Relaxed structures from a DFT study of an adatom of Bi on free-standing monolayer 1T-SnSe2

They can include metastable forms and reference structures, such as a clean host or a free molecule. Learned potentials proposed many of the starting structures, and made any amorphous part.

A slab (BiSe72Sn36, charge -1), relaxed in rev-vdW-DF2:
109
Lattice="23.0873 0 0 -11.5437 19.9942 0 0 0 19" pbc="T T F"
Se 3.933 4.486 6.989
Se 15.325 4.482 7.014
Se 9.625 14.346 6.987
Se 5.754 1.109 7.108
Se 9.625 1.095 7.123
Se 13.45 1.103 7.117
Se 7.715 4.444 7.074
Se 11.529 4.427 7.075
Se 1.895 7.795 7.116
Se 5.787 7.804 7.077
Se 9.607 7.782 7.065
Se 13.475 7.796 7.074
Se 17.313 7.794 7.115
Se 3.83 11.119 7.126
Se 7.678 11.081 7.076
Se 11.553 11.092 7.071
Se 15.408 11.111 7.121
Se 5.739 14.454 7.115
Se 13.461 14.455 7.106
Se -7.71 17.782 7.148
Se 1.89 1.074 7.156
Se 17.378 1.054 7.194
Se -0.074 4.435 7.187
Se 19.319 4.418 7.193
Se -1.908 7.773 7.159
Se -3.847 11.121 7.153
Se -0.008 11.109 7.152
Se -1.938 14.448 7.163
Se 1.92 14.447 7.151
Se -5.753 14.451 7.151
Se -3.848 17.752 7.151
Se -0.011 17.766 7.154
Se 3.857 17.761 7.158
Se 7.667 17.842 7.186
Se 11.558 17.821 7.154
Se 21.105 1.142 7.404
Sn 2.087 3.423 8.522
Sn 9.623 16.475 8.521
Sn 17.169 3.418 8.57
Sn 3.871 0 8.744
Sn 5.816 3.336 8.671
Sn 9.618 3.33 8.705
Sn 13.425 3.331 8.679
Sn 3.869 6.705 8.68
Sn 7.703 6.671 8.674
Sn 11.535 6.67 8.675
Sn 15.372 6.703 8.678
Sn -5.772 10.014 8.736
Sn 1.921 10.013 8.738
Sn 5.767 10 8.711
Sn 9.618 9.989 8.673
Sn 13.469 10 8.704
Sn -7.691 13.332 8.736
Sn 3.833 13.325 8.738
Sn 7.672 13.292 8.678
Sn 11.564 13.29 8.668
Sn -9.608 16.641 8.741
Sn -3.848 19.989 8.738
Sn -0.014 19.986 8.737
Sn -3.863 6.701 8.76
Sn 0.017 6.706 8.76
Sn -1.927 10.009 8.764
Sn -3.851 13.336 8.764
Sn -0.006 13.333 8.763
Sn 5.744 16.626 8.76
Sn -5.776 16.664 8.762
Sn -1.932 16.662 8.765
Sn 1.912 16.659 8.764
Sn -11.481 19.958 8.839
Sn 3.809 19.989 8.761
Sn -1.918 3.419 8.875
Sn 7.625 19.944 8.875
Se 11.552 2.235 10.316
Se 3.852 2.266 10.272
Se 7.683 2.253 10.319
Se 15.365 2.269 10.297
Se 1.945 5.533 10.283
Se 5.788 5.547 10.267
Se 13.478 5.549 10.267
Se 9.607 5.561 10.286
Se 17.261 5.554 10.296
Se 3.852 8.886 10.323
Se 7.707 8.88 10.286
Se 11.532 8.894 10.286
Se 15.384 8.873 10.315
Se 5.774 12.216 10.322
Se 9.634 12.21 10.265
Se 13.434 12.215 10.316
Se 7.726 15.543 10.282
Se 11.506 15.525 10.269
Se -1.905 5.622 10.412
Se -3.873 8.902 10.364
Se 0.022 8.891 10.366
Se -5.769 12.211 10.354
Se -1.937 12.221 10.37
Se 1.94 12.211 10.356
Se 3.854 15.529 10.366
Se -7.722 15.551 10.358
Se -3.854 15.554 10.369
Se -0.008 15.562 10.37
Se -9.539 18.837 10.402
Se 5.724 18.835 10.413
Se -5.785 18.906 10.36
Se -1.915 18.885 10.355
Se 1.898 18.897 10.365
Se 0.034 2.308 10.599
Se 19.179 2.253 10.572
Se 9.563 18.811 10.597
Bi 21.169 1.108 12.013
